Relaxed structures: R-3m Pt3Te4(0001) on P21/c HfO2(10-1)

8 cells of Pt3Te4(0001) on 3 of HfO2(10-1), with [10-10] along [101]; the film is strained by −3.0% and −3.2% in the plane and +4.9% along its normal. The learned potential PET-MAD placed the film on the substrate, for up to three pairs of terminations. DFT then relaxed up to 6 Å on each side of the interface, with the rest of the substrate held and the rest of the film rigid, and the same atoms of each slab alone.

The strained slab of R-3m Pt3Te4(0001) alone (24 Pt and 32 Te atoms), relaxed in r2SCAN+rVV10:
56
Lattice="0 6.7011 0 -15.5113 0 0 0 0 23.04" pbc="T T F"
Te -13.092 3.211 6.616
Te -9.214 3.211 6.616
Te -5.336 3.211 6.616
Te -1.458 3.211 6.616
Te -15.031 6.561 6.616
Te -11.153 6.562 6.616
Te -7.275 6.561 6.616
Te -3.397 6.561 6.616
Pt -13.092 0.98 7.917
Pt -9.214 0.98 7.917
Pt -5.336 0.98 7.917
Pt -1.458 0.98 7.917
Pt -15.031 4.331 7.917
Pt -11.153 4.331 7.917
Pt -7.275 4.331 7.917
Pt -3.397 4.331 7.917
Pt -15.031 2.084 9.44
Pt -11.153 2.084 9.44
Pt -7.275 2.084 9.44
Pt -3.397 2.084 9.44
Pt -13.092 5.435 9.44
Pt -9.214 5.435 9.44
Pt -5.336 5.435 9.44
Pt -1.458 5.435 9.44
Te -13.092 3.201 10.741
Te -9.214 3.201 10.741
Te -5.336 3.201 10.741
Te -1.458 3.201 10.741
Te -15.031 6.552 10.741
Te -11.153 6.552 10.741
Te -7.275 6.552 10.741
Te -3.397 6.552 10.741
Te -13.093 0.98 13.521
Te -9.215 0.98 13.521
Te -5.337 0.98 13.521
Te -1.46 0.98 13.521
Te -15.032 4.331 13.521
Te -11.154 4.331 13.521
Te -7.276 4.331 13.521
Te -3.398 4.331 13.521
Pt -15.031 2.095 14.975
Pt -11.153 2.095 14.975
Pt -7.276 2.095 14.975
Pt -3.398 2.095 14.975
Pt -13.092 5.445 14.975
Pt -9.215 5.445 14.975
Pt -5.337 5.445 14.975
Pt -1.459 5.445 14.975
Te -13.093 3.209 16.458
Te -9.215 3.209 16.458
Te -5.337 3.209 16.458
Te -1.459 3.209 16.458
Te -15.032 6.56 16.458
Te -11.154 6.56 16.458
Te -7.276 6.56 16.458
Te -3.398 6.56 16.458

The interface (60 Hf, 120 O, 24 Pt and 32 Te atoms), relaxed in r2SCAN+rVV10:
236
Lattice="0 6.7011 0 -15.5113 0 0 0 0 44.8" pbc="T T F"
O -10.751 5.865 6.509
O -5.58 5.865 6.509
O -0.41 5.865 6.509
Hf -10.513 0.942 7.446
Hf -5.342 0.942 7.446
Hf -0.172 0.942 7.446
O -11.565 2.889 7.416
O -6.394 2.889 7.416
O -1.224 2.889 7.416
O -14.281 2.549 7.63
O -9.11 2.549 7.63
O -3.94 2.549 7.63
Hf -15.421 4.399 7.824
Hf -10.25 4.399 7.824
Hf -5.08 4.399 7.824
O -14.543 6.367 8.468
O -9.373 6.367 8.468
O -4.202 6.367 8.468
O -12.014 0.722 8.676
O -6.844 0.722 8.676
O -1.673 0.722 8.676
Hf -12.768 2.687 9.115
Hf -7.597 2.687 9.115
Hf -2.427 2.687 9.115
O -11.66 4.677 9.319
O -6.49 4.677 9.319
O -1.319 4.677 9.319
O -14.179 4.205 9.657
O -9.009 4.205 9.657
O -3.838 4.205 9.657
Hf -13.133 6.146 9.869
Hf -7.963 6.146 9.869
Hf -2.792 6.146 9.869
O -13.798 1.393 10.397
O -8.628 1.393 10.397
O -3.457 1.393 10.397
O -11.219 2.514 10.59
O -6.049 2.514 10.59
O -0.878 2.514 10.59
Hf -10.558 4.398 11.233
Hf -5.387 4.398 11.233
Hf -0.217 4.398 11.233
O -11.582 6.389 11.386
O -6.411 6.389 11.386
O -1.241 6.389 11.386
O -14.257 5.922 11.655
O -9.086 5.922 11.655
O -3.916 5.922 11.655
Hf -15.302 1.22 11.761
Hf -10.132 1.22 11.761
Hf -4.961 1.22 11.761
O -14.664 3.136 12.426
O -9.493 3.136 12.426
O -4.323 3.136 12.426
O -12.078 4.235 12.588
O -6.908 4.235 12.588
O -1.737 4.235 12.588
Hf -12.712 6.173 13.223
Hf -7.542 6.173 13.223
Hf -2.371 6.173 13.223
O -11.675 1.446 13.363
O -6.504 1.446 13.363
O -1.334 1.446 13.363
O -14.178 0.967 13.625
O -9.007 0.967 13.625
O -3.837 0.967 13.625
Hf -13.14 2.941 13.766
Hf -7.97 2.941 13.766
Hf -2.799 2.941 13.766
O -13.774 4.879 14.4
O -8.604 4.879 14.4
O -3.433 4.879 14.4
O -11.189 5.977 14.563
O -6.018 5.977 14.563
O -0.848 5.977 14.563
Hf -10.555 1.214 15.197
Hf -5.385 1.214 15.197
Hf -0.214 1.214 15.197
O -11.592 3.188 15.337
O -6.422 3.188 15.337
O -1.252 3.188 15.337
O -14.26 2.709 15.6
O -9.089 2.709 15.6
O -3.919 2.709 15.6
Hf -15.297 4.683 15.74
Hf -10.127 4.683 15.74
Hf -4.956 4.683 15.74
O -14.664 6.621 16.375
O -9.493 6.621 16.375
O -4.323 6.621 16.375
O -12.078 1.018 16.537
O -6.908 1.018 16.537
O -1.737 1.018 16.537
Hf -12.712 2.956 17.172
Hf -7.542 2.956 17.172
Hf -2.371 2.956 17.172
O -11.675 4.93 17.312
O -6.504 4.93 17.312
O -1.334 4.93 17.312
O -14.178 4.452 17.574
O -9.007 4.452 17.574
O -3.837 4.452 17.574
Hf -13.14 6.426 17.715
Hf -7.97 6.426 17.715
Hf -2.799 6.426 17.715
O -13.774 1.662 18.349
O -8.604 1.662 18.349
O -3.433 1.662 18.349
O -11.189 2.761 18.512
O -6.018 2.761 18.512
O -0.848 2.761 18.512
Hf -10.555 4.698 19.146
Hf -5.385 4.698 19.146
Hf -0.214 4.698 19.146
O -11.592 6.673 19.286
O -6.422 6.673 19.286
O -1.252 6.673 19.286
O -14.26 6.194 19.549
O -9.089 6.194 19.549
O -3.919 6.194 19.549
Hf -15.297 1.467 19.689
Hf -10.127 1.467 19.689
Hf -4.956 1.467 19.689
O -14.664 3.404 20.323
O -9.493 3.404 20.323
O -4.323 3.404 20.323
O -12.078 4.503 20.486
O -6.908 4.503 20.486
O -1.737 4.503 20.486
Hf -12.719 6.428 21.139
Hf -2.383 6.426 21.148
O -1.337 1.72 21.249
Hf -7.552 6.422 21.151
O -11.669 1.714 21.261
O -6.5 1.705 21.267
O -14.163 1.249 21.515
O -8.999 1.245 21.523
O -3.833 1.246 21.537
Hf -13.136 3.236 21.66
Hf -7.97 3.231 21.661
Hf -2.807 3.241 21.664
O -13.801 5.128 22.291
O -8.647 5.118 22.291
O -3.467 5.131 22.317
O -11.247 6.27 22.546
O -0.867 6.261 22.5
O -6.074 6.257 22.56
Hf -0.197 1.502 23.036
Hf -10.55 1.493 23.069
Hf -5.381 1.486 23.083
O -11.587 3.433 23.239
O -1.231 3.441 23.225
O -6.421 3.415 23.252
O -14.224 2.97 23.56
O -9.065 2.962 23.562
O -3.894 2.97 23.581
Hf -15.32 4.966 23.746
Hf -10.17 4.958 23.767
Hf -5.004 4.959 23.804
O -14.543 0.232 24.177
O -9.35 0.206 24.166
O -4.226 0.223 24.245
O -1.578 1.287 24.471
O -11.851 1.321 24.596
O -6.71 1.29 24.595
Hf -2.448 3.276 25.033
Hf -7.668 3.236 25.063
Hf -12.814 3.276 25.068
O -11.69 5.139 25.234
O -1.331 5.125 25.216
O -6.526 5.067 25.26
O -14.143 4.773 25.45
Hf -13.108 0.007 25.488
O -8.989 4.75 25.464
O -3.776 4.763 25.483
Hf -7.953 6.672 25.513
Hf -2.719 6.698 25.497
O -8.395 1.793 26.312
O -13.521 1.871 26.338
O -2.982 1.872 26.385
Te -11.673 3.234 28.401
Te -0.144 3.204 28.367
Te -13.658 6.508 28.449
Te -4.096 3.22 28.541
Te -9.719 6.547 28.451
Te -5.95 6.542 28.53
Te -2.122 6.505 28.51
Te -7.776 3.274 28.571
Pt -11.728 0.983 29.841
Pt -0.114 0.97 29.829
Pt -13.675 4.29 29.843
Pt -9.789 4.348 29.935
Pt -2.057 4.288 29.92
Pt -7.857 1.006 29.973
Pt -4 0.984 29.97
Pt -5.924 4.362 30.091
Te -13.686 2.068 31.278
Te -2.011 2.074 31.341
Te -11.767 5.448 31.309
Te -0.085 5.419 31.304
Te -9.837 2.108 31.353
Te -5.918 2.101 31.44
Te -7.913 5.486 31.457
Te -3.932 5.45 31.456
Te -11.741 3.244 34.113
Te -7.863 3.244 34.113
Te -3.985 3.244 34.113
Te -0.107 3.244 34.113
Te -13.68 6.594 34.113
Te -9.802 6.594 34.113
Te -5.924 6.594 34.113
Te -2.046 6.594 34.113
Pt -11.741 1.006 35.43
Pt -7.864 1.006 35.43
Pt -3.986 1.006 35.43
Pt -0.108 1.006 35.43
Pt -13.68 4.356 35.43
Pt -9.803 4.356 35.43
Pt -5.925 4.356 35.43
Pt -2.047 4.356 35.43
Pt -13.681 2.119 36.947
Pt -9.804 2.119 36.947
Pt -5.926 2.119 36.947
Pt -2.048 2.119 36.947
Pt -11.742 5.47 36.947
Pt -7.865 5.47 36.947
Pt -3.987 5.47 36.947
Pt -0.109 5.47 36.947
Te -11.743 3.233 38.255
Te -7.865 3.233 38.255
Te -3.987 3.233 38.255
Te -0.109 3.233 38.255
Te -13.682 6.584 38.255
Te -9.804 6.584 38.255
Te -5.926 6.584 38.255
Te -2.048 6.584 38.255

The strained slab of R-3m Pt3Te4(0001) alone (24 Pt and 32 Te atoms), relaxed in r2SCAN+rVV10:
56
Lattice="0 6.7011 0 -15.5113 0 0 0 0 23.04" pbc="T T F"
Te -11.74 3.206 6.646
Te -7.862 3.206 6.646
Te -3.984 3.206 6.646
Te -0.106 3.206 6.646
Te -13.679 6.556 6.646
Te -9.801 6.556 6.646
Te -5.923 6.557 6.646
Te -2.045 6.557 6.646
Pt -11.74 0.972 8.105
Pt -7.862 0.972 8.105
Pt -3.984 0.972 8.105
Pt -0.106 0.972 8.105
Pt -13.679 4.322 8.105
Pt -9.801 4.322 8.105
Pt -5.923 4.322 8.105
Pt -2.045 4.322 8.105
Te -13.679 2.087 9.542
Te -9.801 2.087 9.542
Te -5.923 2.087 9.542
Te -2.045 2.087 9.542
Te -11.74 5.437 9.542
Te -7.862 5.437 9.542
Te -3.984 5.437 9.542
Te -0.106 5.437 9.542
Te -11.735 3.22 12.316
Te -7.857 3.22 12.316
Te -3.979 3.22 12.316
Te -0.101 3.22 12.316
Te -13.674 6.571 12.316
Te -9.796 6.571 12.316
Te -5.918 6.571 12.316
Te -2.04 6.571 12.316
Pt -11.735 0.983 13.633
Pt -7.857 0.983 13.633
Pt -3.98 0.983 13.633
Pt -0.102 0.983 13.633
Pt -13.674 4.333 13.633
Pt -9.796 4.333 13.633
Pt -5.919 4.333 13.633
Pt -2.041 4.333 13.633
Pt -13.675 2.096 15.15
Pt -9.797 2.096 15.15
Pt -5.92 2.096 15.15
Pt -2.042 2.096 15.15
Pt -11.736 5.447 15.15
Pt -7.859 5.447 15.15
Pt -3.981 5.447 15.15
Pt -0.103 5.447 15.15
Te -11.737 3.21 16.459
Te -7.859 3.21 16.459
Te -3.981 3.21 16.459
Te -0.103 3.21 16.459
Te -13.676 6.561 16.459
Te -9.798 6.561 16.459
Te -5.92 6.561 16.459
Te -2.042 6.561 16.459
